Relaxed structures from a DFT study of TiBr2 adsorbed on Al-terminated Al3Ti(110)

They can include metastable forms and reference structures, such as a clean host or a free molecule. Learned potentials proposed many of the starting structures, and made any amorphous part.

A slab (Al66Br2Ti19, net moment 0.7 μB), relaxed in rev-vdW-DF2 with the first 48 atoms held:
87
Lattice="10.842 0 0 -2.7105 12.9145 0 0 0 25" pbc="T T F"
Al 1.355 2.152 6
Al 4.066 2.152 6
Al 6.776 2.152 6
Al 9.487 2.152 6
Al -1.355 6.457 6
Al 1.355 6.457 6
Al 4.066 6.457 6
Al 6.776 6.457 6
Al -1.355 10.762 6
Al 1.355 10.762 6
Al 4.066 10.762 6
Al 6.776 10.762 6
Al 0 0 7.355
Ti 2.711 0 7.355
Al 5.421 0 7.355
Ti 8.132 0 7.355
Ti 0 4.305 7.355
Al 2.71 4.305 7.355
Ti 5.421 4.305 7.355
Al 8.132 4.305 7.355
Al 0 8.61 7.355
Ti 2.711 8.61 7.355
Al 5.421 8.61 7.355
Ti 8.131 8.61 7.355
Al 1.355 2.152 8.71
Al 4.066 2.152 8.71
Al 6.776 2.152 8.71
Al 9.487 2.152 8.71
Al -1.355 6.457 8.71
Al 1.355 6.457 8.71
Al 4.066 6.457 8.71
Al 6.776 6.457 8.71
Al -1.355 10.762 8.71
Al 1.355 10.762 8.71
Al 4.066 10.762 8.71
Al 6.776 10.762 8.71
Ti 0 0 10.066
Al 2.711 0 10.066
Ti 5.421 0 10.066
Al 8.132 0 10.066
Al 0 4.305 10.066
Ti 2.71 4.305 10.066
Al 5.421 4.305 10.066
Ti 8.132 4.305 10.066
Ti 0 8.61 10.066
Al 2.711 8.61 10.066
Ti 5.421 8.61 10.066
Al 8.131 8.61 10.066
Al 1.357 2.151 11.409
Al 4.066 2.152 11.409
Al 6.775 2.153 11.409
Al 9.487 2.152 11.415
Al -1.348 6.446 11.382
Al 1.362 6.458 11.382
Al 4.064 6.453 11.404
Al 6.776 6.455 11.427
Al -1.355 10.764 11.427
Al 1.357 10.766 11.404
Al 4.059 10.761 11.382
Al 6.769 10.774 11.382
Ti 0.008 4.318 12.78
Ti 5.426 4.315 12.789
Ti 2.711 8.61 12.781
Ti 8.132 8.61 12.765
Ti -0.004 12.904 12.789
Ti 5.414 12.901 12.78
Al 0.007 8.589 12.934
Al 5.415 8.631 12.934
Al 5.411 0.017 12.955
Al 2.721 4.288 12.955
Al 8.133 4.312 12.983
Al 8.13 12.908 12.983
Al 1.4 6.445 14.021
Al 4.021 10.774 14.021
Al 6.783 2.148 14.065
Al 1.349 2.157 14.065
Al 4.066 2.152 14.069
Al 9.487 2.152 14.072
Al -1.308 6.401 14.101
Al 4.071 6.462 14.059
Al 6.765 6.457 14.114
Al -1.344 10.761 14.113
Al 1.35 10.757 14.059
Al 6.73 10.819 14.101
Ti 8.131 8.609 15.376
Br -1.096 7.228 16.653
Br 6.519 9.993 16.654

A slab (Al66Br2Ti19, net moment 0.7 μB), relaxed in rev-vdW-DF2 with the first 48 atoms held:
87
Lattice="10.842 0 0 -2.7105 12.9145 0 0 0 25" pbc="T T F"
Al 1.355 2.152 6
Al 4.066 2.152 6
Al 6.776 2.152 6
Al 9.487 2.152 6
Al -1.355 6.457 6
Al 1.355 6.457 6
Al 4.066 6.457 6
Al 6.776 6.457 6
Al -1.355 10.762 6
Al 1.355 10.762 6
Al 4.066 10.762 6
Al 6.776 10.762 6
Al 0 0 7.355
Ti 2.711 0 7.355
Al 5.421 0 7.355
Ti 8.132 0 7.355
Ti 0 4.305 7.355
Al 2.71 4.305 7.355
Ti 5.421 4.305 7.355
Al 8.132 4.305 7.355
Al 0 8.61 7.355
Ti 2.711 8.61 7.355
Al 5.421 8.61 7.355
Ti 8.131 8.61 7.355
Al 1.355 2.152 8.71
Al 4.066 2.152 8.71
Al 6.776 2.152 8.71
Al 9.487 2.152 8.71
Al -1.355 6.457 8.71
Al 1.355 6.457 8.71
Al 4.066 6.457 8.71
Al 6.776 6.457 8.71
Al -1.355 10.762 8.71
Al 1.355 10.762 8.71
Al 4.066 10.762 8.71
Al 6.776 10.762 8.71
Ti 0 0 10.066
Al 2.711 0 10.066
Ti 5.421 0 10.066
Al 8.132 0 10.066
Al 0 4.305 10.066
Ti 2.71 4.305 10.066
Al 5.421 4.305 10.066
Ti 8.132 4.305 10.066
Ti 0 8.61 10.066
Al 2.711 8.61 10.066
Ti 5.421 8.61 10.066
Al 8.131 8.61 10.066
Al 4.058 2.141 11.382
Al 9.488 2.148 11.403
Al 1.349 2.153 11.382
Al 6.777 2.151 11.427
Al -1.349 6.457 11.382
Al 1.354 6.462 11.403
Al 4.066 6.459 11.427
Al 6.783 6.468 11.383
Al -1.355 10.762 11.41
Al 1.358 10.766 11.411
Al 4.066 10.762 11.408
Al 6.773 10.758 11.411
Ti 2.704 0.015 12.781
Ti 8.126 0.01 12.787
Ti -0.001 4.305 12.78
Ti 5.421 4.304 12.763
Ti 2.716 8.6 12.787
Ti 8.138 8.594 12.781
Al 2.705 4.282 12.934
Al 8.136 4.328 12.934
Al 5.42 0.01 12.982
Al 0.011 8.628 12.956
Al 5.422 8.601 12.982
Al 8.12 12.897 12.956
Al 1.31 2.141 14.022
Al -1.311 6.469 14.022
Al 4.019 2.096 14.103
Al 6.787 2.154 14.115
Al 9.481 2.159 14.058
Al 1.361 6.451 14.058
Al 4.054 6.457 14.115
Al 6.822 6.513 14.104
Al -1.355 10.762 14.067
Al 1.355 10.768 14.068
Al 4.066 10.762 14.063
Al 6.776 10.756 14.068
Ti 5.418 4.306 15.375
Br 3.799 2.932 16.654
Br 7.028 5.685 16.659

A slab (Al66Br2Ti19), relaxed in rev-vdW-DF2 with the first 48 atoms held:
87
Lattice="10.842 0 0 -2.7105 12.9145 0 0 0 25" pbc="T T F"
Al 1.355 2.152 6
Al 4.066 2.152 6
Al 6.776 2.152 6
Al 9.487 2.152 6
Al -1.355 6.457 6
Al 1.355 6.457 6
Al 4.066 6.457 6
Al 6.776 6.457 6
Al -1.355 10.762 6
Al 1.355 10.762 6
Al 4.066 10.762 6
Al 6.776 10.762 6
Al 0 0 7.355
Ti 2.711 0 7.355
Al 5.421 0 7.355
Ti 8.132 0 7.355
Ti 0 4.305 7.355
Al 2.71 4.305 7.355
Ti 5.421 4.305 7.355
Al 8.132 4.305 7.355
Al 0 8.61 7.355
Ti 2.711 8.61 7.355
Al 5.421 8.61 7.355
Ti 8.131 8.61 7.355
Al 1.355 2.152 8.71
Al 4.066 2.152 8.71
Al 6.776 2.152 8.71
Al 9.487 2.152 8.71
Al -1.355 6.457 8.71
Al 1.355 6.457 8.71
Al 4.066 6.457 8.71
Al 6.776 6.457 8.71
Al -1.355 10.762 8.71
Al 1.355 10.762 8.71
Al 4.066 10.762 8.71
Al 6.776 10.762 8.71
Ti 0 0 10.066
Al 2.711 0 10.066
Ti 5.421 0 10.066
Al 8.132 0 10.066
Al 0 4.305 10.066
Ti 2.71 4.305 10.066
Al 5.421 4.305 10.066
Ti 8.132 4.305 10.066
Ti 0 8.61 10.066
Al 2.711 8.61 10.066
Ti 5.421 8.61 10.066
Al 8.131 8.61 10.066
Al 4.069 2.15 11.411
Al 1.355 2.152 11.416
Al 6.776 2.152 11.403
Al 9.484 2.155 11.411
Al 4.064 6.442 11.399
Al 6.786 6.443 11.435
Al -1.354 6.457 11.395
Al 1.35 6.458 11.388
Al -1.35 10.762 11.388
Al 1.354 10.761 11.396
Al 4.057 10.776 11.436
Al 6.778 10.777 11.4
Ti 8.135 0.011 12.764
Ti -0.003 4.306 12.778
Ti 5.42 4.295 12.764
Ti 2.723 8.601 12.788
Al 5.422 8.608 12.761
Ti 8.121 8.618 12.788
Ti 0.005 12.913 12.778
Al -0.001 0.016 12.984
Al 2.713 4.289 12.985
Al 8.121 4.314 12.984
Al 0 8.61 12.957
Al 2.723 12.904 12.985
Al 1.347 6.449 14.022
Al 9.486 6.451 14.041
Al -1.345 10.77 14.022
Al 1.358 10.769 14.042
Al 4.066 2.149 14.067
Al 1.357 2.152 14.076
Al 6.778 2.153 14.055
Al 9.489 2.156 14.067
Al 4.071 6.434 14.097
Al 6.751 6.499 14.127
Al 4.093 10.719 14.129
Al 6.773 10.783 14.094
Ti 5.423 8.61 15.423
Br 3.901 7.258 16.794
Br 6.933 9.954 16.805

A slab (Al66Br2Ti19), relaxed in rev-vdW-DF2 with the first 48 atoms held:
87
Lattice="10.842 0 0 -2.7105 12.9145 0 0 0 25" pbc="T T F"
Al 1.355 2.152 6
Al 4.066 2.152 6
Al 6.776 2.152 6
Al 9.487 2.152 6
Al -1.355 6.457 6
Al 1.355 6.457 6
Al 4.066 6.457 6
Al 6.776 6.457 6
Al -1.355 10.762 6
Al 1.355 10.762 6
Al 4.066 10.762 6
Al 6.776 10.762 6
Al 0 0 7.355
Ti 2.711 0 7.355
Al 5.421 0 7.355
Ti 8.132 0 7.355
Ti 0 4.305 7.355
Al 2.71 4.305 7.355
Ti 5.421 4.305 7.355
Al 8.132 4.305 7.355
Al 0 8.61 7.355
Ti 2.711 8.61 7.355
Al 5.421 8.61 7.355
Ti 8.131 8.61 7.355
Al 1.355 2.152 8.71
Al 4.066 2.152 8.71
Al 6.776 2.152 8.71
Al 9.487 2.152 8.71
Al -1.355 6.457 8.71
Al 1.355 6.457 8.71
Al 4.066 6.457 8.71
Al 6.776 6.457 8.71
Al -1.355 10.762 8.71
Al 1.355 10.762 8.71
Al 4.066 10.762 8.71
Al 6.776 10.762 8.71
Ti 0 0 10.066
Al 2.711 0 10.066
Ti 5.421 0 10.066
Al 8.132 0 10.066
Al 0 4.305 10.066
Ti 2.71 4.305 10.066
Al 5.421 4.305 10.066
Ti 8.132 4.305 10.066
Ti 0 8.61 10.066
Al 2.711 8.61 10.066
Ti 5.421 8.61 10.066
Al 8.131 8.61 10.066
Al 4.069 2.149 11.411
Al 1.355 2.152 11.416
Al 6.776 2.152 11.403
Al 9.484 2.156 11.411
Al 4.064 6.442 11.399
Al 6.785 6.443 11.435
Al -1.354 6.458 11.395
Al 1.35 6.458 11.388
Al -1.35 10.762 11.388
Al 1.353 10.761 11.396
Al 4.057 10.776 11.435
Al 6.778 10.777 11.399
Ti 8.134 0.01 12.764
Ti -0.004 4.306 12.778
Ti 5.419 4.295 12.764
Ti 2.722 8.601 12.788
Al 5.421 8.609 12.761
Ti 8.12 8.618 12.789
Ti 0.004 12.913 12.778
Al -0.002 0.016 12.984
Al 2.712 4.289 12.983
Al 8.12 4.315 12.984
Al 0 8.61 12.956
Al 2.722 12.905 12.984
Al 1.346 6.449 14.022
Al 9.485 6.45 14.041
Al -1.346 10.77 14.021
Al 1.357 10.769 14.042
Al 4.065 2.149 14.067
Al 1.355 2.152 14.076
Al 6.776 2.152 14.055
Al 9.488 2.155 14.067
Al 4.07 6.436 14.095
Al 6.751 6.5 14.129
Al 4.092 10.72 14.128
Al 6.772 10.783 14.095
Ti 5.419 8.609 15.423
Br 3.902 7.265 16.801
Br 6.935 9.96 16.8

A slab (Al66Br2Ti19, net moment 1.2 μB), relaxed in rev-vdW-DF2 with the first 48 atoms held:
87
Lattice="10.842 0 0 -2.7105 12.9145 0 0 0 25" pbc="T T F"
Al 1.355 2.152 6
Al 4.066 2.152 6
Al 6.776 2.152 6
Al 9.487 2.152 6
Al -1.355 6.457 6
Al 1.355 6.457 6
Al 4.066 6.457 6
Al 6.776 6.457 6
Al -1.355 10.762 6
Al 1.355 10.762 6
Al 4.066 10.762 6
Al 6.776 10.762 6
Al 0 0 7.355
Ti 2.711 0 7.355
Al 5.421 0 7.355
Ti 8.132 0 7.355
Ti 0 4.305 7.355
Al 2.71 4.305 7.355
Ti 5.421 4.305 7.355
Al 8.132 4.305 7.355
Al 0 8.61 7.355
Ti 2.711 8.61 7.355
Al 5.421 8.61 7.355
Ti 8.131 8.61 7.355
Al 1.355 2.152 8.71
Al 4.066 2.152 8.71
Al 6.776 2.152 8.71
Al 9.487 2.152 8.71
Al -1.355 6.457 8.71
Al 1.355 6.457 8.71
Al 4.066 6.457 8.71
Al 6.776 6.457 8.71
Al -1.355 10.762 8.71
Al 1.355 10.762 8.71
Al 4.066 10.762 8.71
Al 6.776 10.762 8.71
Ti 0 0 10.066
Al 2.711 0 10.066
Ti 5.421 0 10.066
Al 8.132 0 10.066
Al 0 4.305 10.066
Ti 2.71 4.305 10.066
Al 5.421 4.305 10.066
Ti 8.132 4.305 10.066
Ti 0 8.61 10.066
Al 2.711 8.61 10.066
Ti 5.421 8.61 10.066
Al 8.131 8.61 10.066
Al 1.357 2.154 11.407
Al 4.066 2.152 11.409
Al 6.776 2.152 11.411
Al 9.486 2.154 11.41
Al 1.361 6.44 11.428
Al 4.06 6.44 11.428
Al 6.779 6.457 11.403
Al 9.485 6.457 11.404
Al -1.36 10.763 11.382
Al 1.352 10.771 11.396
Al 4.068 10.771 11.396
Al 6.78 10.763 11.383
Ti 2.711 8.643 12.748
Ti 0.001 4.309 12.786
Ti 5.421 4.306 12.784
Ti 8.131 8.61 12.775
Ti -0.002 12.892 12.785
Ti 5.422 12.892 12.786
Al -0.001 8.605 12.931
Al 5.421 8.606 12.932
Al 0.001 0.019 12.954
Al 2.711 4.307 12.951
Al 8.131 4.29 12.966
Al 2.71 12.904 13.004
Al -1.384 10.761 14.025
Al 6.804 10.761 14.025
Al 6.776 2.144 14.068
Al 9.483 2.142 14.068
Al 1.362 2.152 14.063
Al 4.061 2.154 14.065
Al 1.343 6.407 14.136
Al 4.077 6.408 14.135
Al 6.784 6.459 14.061
Al 9.478 6.458 14.062
Al 1.316 10.782 14.122
Al 4.105 10.782 14.123
Ti 2.711 8.6 15.328
Br 0.835 9.704 16.584
Br 4.58 9.72 16.584
